Relaxed point defects in LiAs3O8 (C2/c)

Each is one defect in a periodic cell, named by the atoms that it adds and removes. Nearby atoms may have rearranged, and its site needn't be the most stable one. Unless it was free, the lattice is the bulk crystal's, which may come from another functional.

One interstitial H atom (As30HLi10O80, charge +1), loosely relaxed in r2SCAN+rVV10:
121
Lattice="8.8872 0 4.7129 0 10.6017 0 -3.8011 5.3008 9.4255" pbc="T T T"
Li 0.007 8.815 1.116
As 0.066 3.338 1.173
As 2.209 6.142 1.172
O 1.155 2.039 1.89
O 1.2 4.612 1.985
O 1.112 7.298 1.983
O 1.275 10.126 2.12
H 0.317 10.528 2.368
O 3.182 5.76 2.604
O -1.035 11.041 2.597
O 3.325 0.642 2.699
O -0.851 3.29 2.734
O -0.932 5.971 2.732
O 3.405 8.597 2.721
O 3.416 3.226 2.823
O -0.882 8.543 2.833
As 4.521 1.978 3.544
As 2.337 4.451 3.531
Li 4.511 6.895 3.538
As 0.198 7.252 3.545
Li 0.202 1.764 3.586
As 2.385 9.744 3.591
O 5.641 0.668 4.346
O 5.602 3.24 4.252
O 1.33 5.973 4.344
O 1.282 8.541 4.26
O 5.556 8.595 4.338
O 1.253 3.297 4.352
O 5.84 5.76 4.468
O 1.518 11.073 4.462
O 3.314 4.83 4.961
O -0.997 10.126 4.968
O 7.634 10.121 4.962
O 3.589 2 5.088
O -0.804 4.624 5.093
O 7.825 4.619 5.086
O -0.729 7.306 5.092
O 7.894 7.293 5.075
O 3.513 9.929 5.086
O 7.874 2.05 5.178
O 3.557 7.357 5.179
O -0.762 12.666 5.196
As 0.322 3.343 5.909
Li 4.644 3.694 5.895
As -1.816 6.147 5.902
As 2.47 6.142 5.887
As 6.815 6.135 5.898
As 4.647 8.617 5.896
Li 0.322 8.986 5.898
As -1.842 11.444 5.891
As 6.791 11.44 5.88
As 2.494 11.458 5.909
O 5.741 7.36 6.608
O 1.413 12.665 6.613
O 5.729 1.996 6.706
O 1.455 4.626 6.705
O 1.387 7.311 6.685
O 5.809 9.937 6.718
O -2.667 4.836 6.827
O 5.97 4.829 6.827
O 1.661 10.136 6.82
O 3.439 5.766 7.321
O -0.873 11.067 7.32
O -0.676 5.981 7.448
O 3.732 8.6 7.444
O 3.65 11.278 7.435
O 3.682 3.237 7.535
O -0.631 8.544 7.531
O -0.602 13.9 7.462
As 2.593 4.452 8.244
As 0.467 7.279 8.231
As -1.72 9.753 8.242
As 4.771 12.57 8.248
As -1.699 4.454 8.254
As 6.943 4.453 8.26
Li 4.769 6.905 8.254
As 6.899 9.736 8.268
As 2.638 9.761 8.254
Li 0.449 12.212 8.256
O 5.859 3.237 8.962
O 1.556 8.545 8.953
O 5.931 11.275 9.034
O -2.78 13.838 8.951
O 1.572 5.975 9.057
O -2.804 8.588 9.053
O 5.818 8.579 9.058
O -2.733 11.274 9.052
O 1.492 13.904 9.054
O -2.536 5.78 9.181
O 6.097 5.763 9.184
O 1.787 11.072 9.176
O 3.56 4.828 9.679
O -0.745 10.136 9.672
O -0.454 7.338 9.791
O 3.776 9.926 9.796
O 3.85 12.602 9.802
O -0.595 15.229 9.838
O 3.799 7.358 9.896
O -0.51 12.665 9.897
As 2.716 6.144 10.597
As -1.521 6.189 10.571
As 4.892 8.627 10.612
Li 0.586 8.996 10.601
As 2.757 11.446 10.609
As 0.583 13.929 10.611
Li 4.897 14.289 10.603
O 5.983 7.358 11.32
O 1.665 12.658 11.323
O 1.612 7.293 11.409
O 6.027 9.922 11.412
O 5.95 12.605 11.397
O 1.695 15.221 11.421
O 1.911 10.132 11.533
O 3.687 5.763 12.031
O 3.895 11.272 12.15
O 3.967 8.587 12.163
O 3.933 13.837 12.244
As 5.024 12.557 12.944
Li 5.019 6.917 12.953
As 2.885 9.754 12.964
As 2.851 15.049 12.952
